Relaxed structures: P21 HfZrO4(001) [ferroelectric hafnia (100)] on Fm-3m BaSe(100)

4 cells of HfZrO4(001) on 5 of BaSe(100), with [010] along [01-3]; the film is strained by +3.7% and +3.3% in the plane and −2.2% along its normal. The learned potential PET-MAD placed the film on the substrate, for up to three pairs of terminations. DFT then relaxed up to 6 Å on each side of the interface, with the rest of the substrate held and the rest of the film rigid, and the same atoms of each slab alone.

The interface (30 Ba, 32 Hf, 128 O, 30 Se and 32 Zr atoms), relaxed in r2SCAN+rVV10:
252
Lattice="4.6734 9.3468 0 -9.3468 4.6734 0 0 0 53.76" pbc="T T F"
Se 0.002 0.005 7.297
Ba -2.334 2.34 7.32
Se -4.672 4.679 7.297
Se 0.002 4.679 7.297
Ba -7.008 7.014 7.32
Ba -2.334 7.014 7.32
Ba 2.339 7.014 7.32
Se -4.672 9.352 7.297
Se 0.002 9.352 7.297
Ba -2.334 11.687 7.32
Ba 0.003 0.005 10.55
Ba -4.67 4.679 10.55
Ba 0.003 4.679 10.55
Ba -4.67 9.352 10.55
Ba 0.003 9.352 10.55
Se -2.335 2.343 10.555
Se -7.008 7.017 10.555
Se -2.335 7.017 10.555
Se 2.338 7.017 10.555
Se -2.335 11.69 10.555
Se 0 0 13.87
Ba -2.337 2.337 13.87
Se -4.673 4.673 13.87
Se 0 4.673 13.87
Ba -7.01 7.01 13.87
Ba -2.337 7.01 13.87
Ba 2.337 7.01 13.87
Se -4.673 9.347 13.87
Se 0 9.347 13.87
Ba -2.337 11.684 13.87
Ba 0 0 17.175
Se -2.337 2.337 17.175
Ba -4.673 4.673 17.175
Ba 0 4.673 17.175
Se -7.01 7.01 17.175
Se -2.337 7.01 17.175
Se 2.337 7.01 17.175
Ba -4.673 9.347 17.175
Ba 0 9.347 17.175
Se -2.337 11.684 17.175
Se -9.319 4.677 20.448
Ba -7.011 7.001 20.392
Ba -2.335 2.302 20.504
Se -4.689 4.657 20.488
Ba -2.346 7.012 20.49
Ba 2.29 6.951 20.454
Se -4.723 9.303 20.496
Se 0.03 9.333 20.532
Ba -2.322 11.617 20.455
Se -0.027 4.595 20.582
Se 2.254 6.837 23.587
Se -2.642 7.074 23.627
Se -2.221 11.665 23.617
Ba -4.692 13.73 23.687
Ba -4.594 4.481 23.809
Se -2.12 2.163 23.902
Ba -4.618 9.483 23.924
Ba 0.077 9.286 24
Ba -0.33 4.92 24.104
Se -7.014 6.344 25.15
O -3.233 4.444 26.015
O -1.108 6.503 26.312
O -6.032 9.104 26.321
O 0.429 10.983 26.254
O -4.481 13.232 26.252
O -0.331 3.467 26.44
O -2.943 10.123 26.439
O 1.624 8.211 26.464
Zr -2.394 2.696 26.661
Zr -7.572 4.699 27.159
Zr 1.503 3.593 27.26
Zr -2.793 5.935 27.278
Zr -1.189 10.736 27.369
Zr 0.255 7.249 27.542
Zr 3.296 8.446 27.525
Zr -4.523 9.531 27.518
O -6.236 3.37 27.758
O -1.461 1.119 27.86
O -3.518 7.775 27.948
O 1.253 5.56 27.96
O -7.59 6.436 28.319
O -2.603 4.115 28.443
O -0.638 8.925 28.419
O -5.299 11.254 28.474
O -4.205 13.592 28.824
O -1.494 6.47 28.86
O -6.273 8.713 28.854
O 0.326 11.25 28.879
O -4.935 5.61 29.005
O 1.839 7.95 29.117
O -2.857 10.23 29.114
O -0.029 3.392 29.178
Hf -0.087 1.433 29.663
Hf -4.723 3.707 29.693
Hf -2.383 8.204 29.738
Hf 2.317 5.789 29.775
Hf -1.298 4.731 30.042
Hf -5.982 7.031 30.008
Hf 0.884 9.597 30.05
Hf -3.753 11.848 30.068
O -1.94 1.291 30.525
O -6.59 3.575 30.518
O 0.453 5.888 30.597
O -4.253 8.184 30.577
O -3.224 4.239 31.037
O -7.859 6.541 31.009
O -0.887 8.938 31.033
O -5.545 11.24 31.053
O -2 6.564 31.299
O -6.674 8.899 31.31
O -4.314 13.517 31.347
O 0.361 11.2 31.375
O -0.782 3.631 31.765
O -5.455 5.967 31.765
O 1.555 8.304 31.765
O -3.119 10.641 31.765
Zr -2.518 2.412 32.306
Zr -7.191 4.748 32.306
Zr -0.181 7.085 32.306
Zr -4.854 9.422 32.306
Zr 1.118 3.514 32.619
Zr -3.556 5.851 32.619
Zr 3.454 8.188 32.619
Zr -1.219 10.525 32.619
O -1.284 0.968 33.16
O -5.957 3.305 33.16
O 1.053 5.641 33.16
O -3.62 7.978 33.16
O -2.869 4.071 33.671
O -7.542 6.408 33.671
O -0.532 8.744 33.671
O -5.206 11.081 33.671
O -1.689 6.401 33.842
O -6.362 8.737 33.842
O 0.648 11.074 33.842
O -4.025 13.411 33.842
O -0.16 3.296 34.337
O -4.833 5.633 34.337
O 2.177 7.969 34.337
O -2.497 10.306 34.337
Hf -0.033 1.174 34.87
Hf -4.706 3.511 34.87
Hf 2.304 5.848 34.87
Hf -2.369 8.184 34.87
Hf -1.358 4.759 35.187
Hf -6.032 7.096 35.187
Hf 0.978 9.433 35.187
Hf -3.695 11.769 35.187
O -1.927 1.254 35.72
O -6.6 3.591 35.72
O 0.41 5.928 35.72
O -4.264 8.264 35.72
O -3.201 4.232 36.214
O -7.874 6.569 36.214
O -0.864 8.906 36.214
O -5.538 11.243 36.214
O -2.021 6.564 36.385
O -6.694 8.901 36.385
O 0.316 11.238 36.385
O -4.358 13.575 36.385
O -0.783 3.631 36.896
O -5.456 5.968 36.896
O 1.554 8.305 36.896
O -3.12 10.641 36.896
Zr -2.519 2.412 37.437
Zr -7.192 4.749 37.437
Zr -0.182 7.085 37.437
Zr -4.855 9.422 37.437
Zr 1.116 3.515 37.75
Zr -3.557 5.852 37.75
Zr 3.453 8.188 37.75
Zr -1.22 10.525 37.75
O -1.285 0.969 38.291
O -5.958 3.305 38.291
O 1.052 5.642 38.291
O -3.621 7.979 38.291
O -2.87 4.072 38.802
O -7.543 6.408 38.802
O -0.533 8.745 38.802
O -5.207 11.082 38.802
O -1.69 6.401 38.973
O -6.363 8.738 38.973
O 0.647 11.074 38.973
O -4.026 13.411 38.973
O -0.161 3.297 39.468
O -4.834 5.633 39.468
O 2.176 7.97 39.468
O -2.498 10.307 39.468
Hf -0.034 1.175 40.001
Hf -4.707 3.512 40.001
Hf 2.303 5.848 40.001
Hf -2.371 8.185 40.001
Hf -1.359 4.76 40.318
Hf -6.033 7.096 40.318
Hf 0.977 9.433 40.318
Hf -3.696 11.77 40.318
O -1.928 1.255 40.851
O -6.601 3.591 40.851
O 0.409 5.928 40.851
O -4.265 8.265 40.851
O -3.169 4.23 41.258
O -7.842 6.566 41.258
O -0.832 8.903 41.258
O -5.505 11.24 41.258
O -2.014 6.548 41.665
O -6.687 8.884 41.665
O 0.323 11.221 41.665
O -4.351 13.558 41.665
O -0.823 3.504 41.996
O -5.496 5.841 41.996
O 1.514 8.177 41.996
O -3.159 10.514 41.996
Zr -2.453 2.482 42.66
Zr -7.126 4.819 42.66
Zr -0.116 7.155 42.66
Zr -4.789 9.492 42.66
Zr 1.07 3.494 42.794
Zr -3.604 5.83 42.794
Zr 3.406 8.167 42.794
Zr -1.267 10.504 42.794
O 0.419 5.358 43.477
O -4.255 7.695 43.477
O 2.756 10.032 43.477
O -1.918 12.368 43.477
O -3.445 4.015 43.739
O -8.119 6.351 43.739
O -1.108 8.688 43.739
O -5.782 11.025 43.739
O -1.377 2.836 44.641
O -6.05 5.172 44.641
O -2.538 6.226 44.629
O 0.96 7.509 44.641
O -7.211 8.562 44.629
O -3.713 9.846 44.641
O -0.201 10.899 44.629
O -4.875 13.236 44.629
Hf -0.993 0.974 45.383
Hf -5.666 3.311 45.383
Hf 1.344 5.647 45.383
Hf -3.33 7.984 45.383
Hf -2.234 4.424 45.513
Hf -6.907 6.76 45.513
Hf 0.103 9.097 45.513
Hf -4.571 11.434 45.513
O -0.364 5.077 46.204
O -5.038 7.413 46.204
O 1.972 9.75 46.204
O -2.701 12.087 46.204
O 0.742 1.53 46.37
O -3.932 3.866 46.37
O 3.078 6.203 46.37
O -1.595 8.54 46.37

The strained slab of P21 HfZrO4(001) [ferroelectric hafnia (100)] alone (32 Hf, 128 O and 32 Zr atoms), relaxed in r2SCAN+rVV10:
192
Lattice="4.6734 9.3468 0 -9.3468 4.6734 0 0 0 33.6" pbc="T T F"
O -2.725 6.181 6.737
O -7.397 8.518 6.737
O -0.387 10.855 6.736
O -5.062 13.192 6.737
O -1.475 2.714 6.942
O -6.149 5.05 6.942
O 0.862 7.387 6.942
O -3.81 9.724 6.944
Zr -3.377 2.057 7.613
Zr -8.052 4.394 7.614
Zr -1.041 6.73 7.613
Zr -5.713 9.068 7.614
Zr 0.226 3.288 7.777
Zr -4.449 5.624 7.776
Zr 2.562 7.961 7.777
Zr -2.11 10.299 7.777
O -3.687 3.842 8.543
O -0.205 5.148 8.534
O -8.359 6.18 8.544
O -4.878 7.485 8.534
O -1.349 8.516 8.544
O 2.131 9.822 8.534
O -6.023 10.853 8.544
O -2.542 12.159 8.535
O -2.317 6.299 9.382
O -6.99 8.636 9.382
O 0.018 10.973 9.381
O -4.654 13.31 9.382
O -0.754 2.981 9.682
O -5.427 5.318 9.682
O 1.583 7.655 9.682
O -3.09 9.992 9.683
Hf -0.104 1.113 10.327
Hf -4.778 3.449 10.326
Hf 2.232 5.786 10.327
Hf -2.441 8.123 10.327
Hf -1.296 4.79 10.463
Hf -5.97 7.127 10.463
Hf 1.04 9.464 10.463
Hf -3.633 11.8 10.463
O -1.982 1.101 11.128
O -6.655 3.437 11.128
O 0.355 5.774 11.128
O -4.318 8.11 11.128
O -3.197 4.18 11.429
O -7.87 6.517 11.429
O -0.86 8.853 11.43
O -5.534 11.19 11.429
O -1.994 6.533 11.848
O -6.667 8.871 11.848
O 0.343 11.207 11.848
O -4.33 13.544 11.848
O -0.789 3.607 12.265
O -5.463 5.944 12.265
O 1.547 8.28 12.265
O -3.126 10.617 12.265
Zr -2.525 2.388 12.806
Zr -7.198 4.724 12.806
Zr -0.188 7.061 12.806
Zr -4.862 9.398 12.806
Zr 1.11 3.491 13.119
Zr -3.563 5.827 13.119
Zr 3.447 8.164 13.119
Zr -1.227 10.501 13.119
O -1.291 0.944 13.661
O -5.964 3.281 13.661
O 1.046 5.618 13.661
O -3.628 7.955 13.661
O -2.876 4.047 14.171
O -7.55 6.384 14.171
O -0.54 8.721 14.171
O -5.213 11.057 14.171
O -1.696 6.377 14.342
O -6.369 8.713 14.342
O 0.641 11.05 14.342
O -4.033 13.387 14.342
O -0.167 3.272 14.837
O -4.841 5.609 14.837
O 2.169 7.946 14.837
O -2.504 10.283 14.837
Hf -0.04 1.151 15.37
Hf -4.714 3.487 15.37
Hf 2.297 5.824 15.37
Hf -2.377 8.161 15.37
Hf -1.366 4.736 15.687
Hf -6.039 7.072 15.687
Hf 0.971 9.409 15.687
Hf -3.703 11.746 15.687
O -1.934 1.23 16.22
O -6.608 3.567 16.22
O 0.402 5.904 16.22
O -4.271 8.241 16.22
O -3.208 4.209 16.715
O -7.882 6.545 16.715
O -0.872 8.882 16.715
O -5.545 11.219 16.715
O -2.028 6.541 16.886
O -6.702 8.877 16.886
O 0.308 11.214 16.886
O -4.365 13.551 16.886
O -0.79 3.608 17.396
O -5.464 5.944 17.396
O 1.546 8.281 17.396
O -3.127 10.618 17.396
Zr -2.526 2.388 17.938
Zr -7.199 4.725 17.938
Zr -0.189 7.062 17.938
Zr -4.863 9.399 17.938
Zr 1.109 3.491 18.25
Zr -3.564 5.828 18.25
Zr 3.446 8.165 18.25
Zr -1.228 10.502 18.25
O -1.292 0.945 18.792
O -5.965 3.282 18.792
O 1.045 5.618 18.792
O -3.629 7.955 18.792
O -2.877 4.048 19.302
O -7.551 6.384 19.302
O -0.541 8.721 19.302
O -5.214 11.058 19.302
O -1.697 6.377 19.473
O -6.37 8.714 19.473
O 0.64 11.051 19.473
O -4.034 13.387 19.473
O -0.168 3.273 19.968
O -4.842 5.61 19.968
O 2.168 7.946 19.968
O -2.505 10.283 19.968
Hf -0.041 1.151 20.501
Hf -4.715 3.488 20.501
Hf 2.296 5.825 20.501
Hf -2.378 8.161 20.501
Hf -1.367 4.736 20.818
Hf -6.04 7.073 20.818
Hf 0.97 9.409 20.818
Hf -3.703 11.746 20.818
O -1.935 1.231 21.351
O -6.609 3.568 21.351
O 0.401 5.904 21.351
O -4.272 8.241 21.351
O -3.176 4.206 21.759
O -7.849 6.543 21.759
O -0.839 8.88 21.759
O -5.513 11.216 21.759
O -2.022 6.524 22.165
O -6.695 8.861 22.165
O 0.315 11.197 22.165
O -4.358 13.534 22.165
O -0.83 3.48 22.496
O -5.503 5.817 22.496
O 1.507 8.154 22.496
O -3.167 10.49 22.496
Zr -2.46 2.458 23.16
Zr -7.133 4.795 23.16
Zr -0.123 7.132 23.16
Zr -4.797 9.469 23.16
Zr 1.062 3.47 23.294
Zr -3.611 5.807 23.294
Zr 3.399 8.143 23.294
Zr -1.274 10.48 23.294
O 0.411 5.335 23.978
O -4.262 7.671 23.978
O 2.748 10.008 23.978
O -1.925 12.345 23.978
O -3.453 3.991 24.239
O -8.126 6.328 24.239
O -1.116 8.664 24.239
O -5.789 11.001 24.239
O -1.384 2.812 25.141
O -6.058 5.149 25.141
O -2.545 6.202 25.129
O 0.953 7.485 25.141
O -7.219 8.539 25.129
O -3.721 9.822 25.141
O -0.209 10.875 25.129
O -4.882 13.212 25.129
Hf -1 0.95 25.883
Hf -5.674 3.287 25.883
Hf 1.336 5.624 25.883
Hf -3.337 7.96 25.883
Hf -2.241 4.4 26.013
Hf -6.915 6.737 26.013
Hf 0.095 9.073 26.013
Hf -4.578 11.41 26.013
O -0.372 5.053 26.705
O -5.045 7.39 26.705
O 1.965 9.726 26.705
O -2.709 12.063 26.705
O 0.734 1.506 26.87
O -3.939 3.843 26.87
O 3.071 6.179 26.87
O -1.602 8.516 26.87

The strained slab of P21 HfZrO4(001) [ferroelectric hafnia (100)] alone (32 Hf, 128 O and 32 Zr atoms), relaxed in r2SCAN+rVV10:
192
Lattice="4.6734 9.3468 0 -9.3468 4.6734 0 0 0 33.6" pbc="T T F"
O -3.088 4.625 6.733
O -7.763 6.961 6.733
O -0.752 9.297 6.734
O -5.425 11.634 6.733
O -1.85 1.152 6.919
O -6.523 3.489 6.919
O 0.487 5.826 6.919
O -4.187 8.162 6.919
Hf -1.402 5.179 7.591
Hf -6.076 7.515 7.591
Hf 0.934 9.852 7.591
Hf -3.739 12.189 7.591
Hf -0.149 1.728 7.728
Hf -4.821 4.065 7.729
Hf 2.189 6.402 7.728
Hf -2.485 8.738 7.728
O -4.023 2.307 8.485
O -0.549 3.59 8.463
O -8.697 4.643 8.485
O -5.222 5.926 8.463
O -1.687 6.98 8.485
O 1.788 8.263 8.463
O -6.36 9.317 8.485
O -2.886 10.6 8.463
O -2.609 4.774 9.36
O -7.282 7.111 9.36
O -0.272 9.448 9.36
O -4.946 11.784 9.36
O -1.057 1.443 9.633
O -5.73 3.78 9.633
O 1.28 6.117 9.633
O -3.394 8.453 9.632
Zr 1.916 4.254 10.313
Zr -2.757 6.591 10.313
Zr 4.253 8.927 10.313
Zr -0.421 11.264 10.313
Zr -1.613 3.242 10.434
Zr -6.286 5.578 10.434
Zr 0.724 7.915 10.434
Zr -3.949 10.252 10.434
O 0.018 4.264 11.1
O -4.656 6.601 11.1
O 2.354 8.938 11.1
O -2.319 11.275 11.1
O -3.495 2.625 11.438
O -8.169 4.962 11.437
O -1.159 7.299 11.437
O -5.832 9.636 11.437
O -2.324 4.988 11.842
O -6.997 7.325 11.842
O 0.013 9.662 11.842
O -4.661 11.998 11.842
O -1.076 2.006 12.251
O -5.749 4.343 12.251
O 1.261 6.68 12.251
O -3.413 9.017 12.251
Hf -0.513 5.509 12.783
Hf -5.186 7.845 12.783
Hf 1.824 10.182 12.783
Hf -2.85 12.519 12.783
Hf 0.814 1.926 13.101
Hf -3.86 4.262 13.101
Hf 3.15 6.599 13.101
Hf -1.523 8.936 13.101
O 0.687 4.041 13.633
O -3.986 6.378 13.633
O 3.024 8.715 13.633
O -1.649 11.051 13.633
O -3.176 2.472 14.128
O -7.849 4.809 14.128
O -0.839 7.146 14.128
O -5.512 9.482 14.128
O -2.018 4.815 14.299
O -6.692 7.152 14.299
O 0.319 9.489 14.299
O -4.355 11.826 14.299
O -0.434 1.709 14.81
O -5.107 4.046 14.81
O 1.903 6.383 14.81
O -2.771 8.719 14.81
Zr 1.969 4.263 15.351
Zr -2.705 6.599 15.351
Zr 4.305 8.936 15.351
Zr -0.368 11.273 15.351
Zr -1.667 3.159 15.663
Zr -6.34 5.496 15.663
Zr 0.67 7.832 15.663
Zr -4.003 10.169 15.663
O 0.074 4.384 16.205
O -4.6 6.721 16.205
O 2.41 9.057 16.205
O -2.263 11.394 16.205
O -3.503 2.64 16.715
O -8.176 4.977 16.715
O -1.166 7.314 16.715
O -5.84 9.651 16.715
O -2.348 4.982 16.886
O -7.021 7.319 16.886
O -0.011 9.656 16.886
O -4.684 11.993 16.886
O -1.075 2.006 17.382
O -5.748 4.343 17.382
O 1.262 6.679 17.382
O -3.412 9.016 17.382
Hf -0.512 5.508 17.914
Hf -5.185 7.845 17.914
Hf 1.825 10.182 17.914
Hf -2.849 12.518 17.914
Hf 0.815 1.925 18.232
Hf -3.859 4.262 18.232
Hf 3.151 6.599 18.232
Hf -1.522 8.935 18.232
O 0.689 4.041 18.765
O -3.985 6.377 18.765
O 3.025 8.714 18.765
O -1.648 11.051 18.765
O -3.175 2.472 19.259
O -7.848 4.808 19.259
O -0.838 7.145 19.259
O -5.511 9.482 19.259
O -2.017 4.815 19.43
O -6.691 7.152 19.43
O 0.32 9.488 19.43
O -4.354 11.825 19.43
O -0.433 1.709 19.941
O -5.106 4.045 19.941
O 1.904 6.382 19.941
O -2.77 8.719 19.941
Zr 1.97 4.262 20.482
Zr -2.704 6.599 20.482
Zr 4.306 8.935 20.482
Zr -0.367 11.272 20.482
Zr -1.666 3.159 20.794
Zr -6.339 5.495 20.794
Zr 0.671 7.832 20.794
Zr -4.002 10.169 20.794
O 0.075 4.383 21.336
O -4.599 6.72 21.336
O 2.411 9.057 21.336
O -2.262 11.393 21.336
O -3.47 2.631 21.755
O -8.143 4.968 21.755
O -1.133 7.304 21.755
O -5.807 9.641 21.755
O -2.336 4.949 22.174
O -7.009 7.286 22.174
O 0.001 9.623 22.174
O -4.672 11.96 22.174
O -1.116 1.879 22.475
O -5.789 4.216 22.475
O 1.221 6.553 22.475
O -3.452 8.89 22.475
Hf -0.427 5.561 23.134
Hf -5.101 7.898 23.134
Hf 1.909 10.235 23.134
Hf -2.764 12.572 23.134
Hf 0.761 1.877 23.28
Hf -3.912 4.214 23.28
Hf 3.098 6.551 23.28
Hf -1.576 8.887 23.28
O 0.118 3.755 23.923
O -4.555 6.092 23.923
O 2.455 8.428 23.923
O -2.218 10.765 23.923
O -3.784 2.393 24.223
O -8.457 4.73 24.223
O -1.447 7.066 24.223
O -6.121 9.403 24.223
O -1.653 1.254 25.066
O -6.327 3.591 25.066
O -2.803 4.615 25.059
O 0.683 5.928 25.066
O -7.476 6.952 25.059
O -3.99 8.264 25.066
O -0.466 9.288 25.059
O -5.139 11.625 25.059
Zr 1.109 4.063 25.822
Zr -3.565 6.4 25.822
Zr 3.445 8.736 25.822
Zr -1.228 11.073 25.822
Zr -2.489 2.832 25.988
Zr -7.163 5.169 25.988
Zr -0.153 7.506 25.988
Zr -4.826 9.842 25.988
O -0.589 3.491 26.675
O -5.262 5.828 26.675
O 1.748 8.164 26.675
O -2.925 10.501 26.675
O -4.174 2.285 26.869
O -8.848 4.622 26.869
O -1.838 6.958 26.869
O -6.511 9.295 26.869
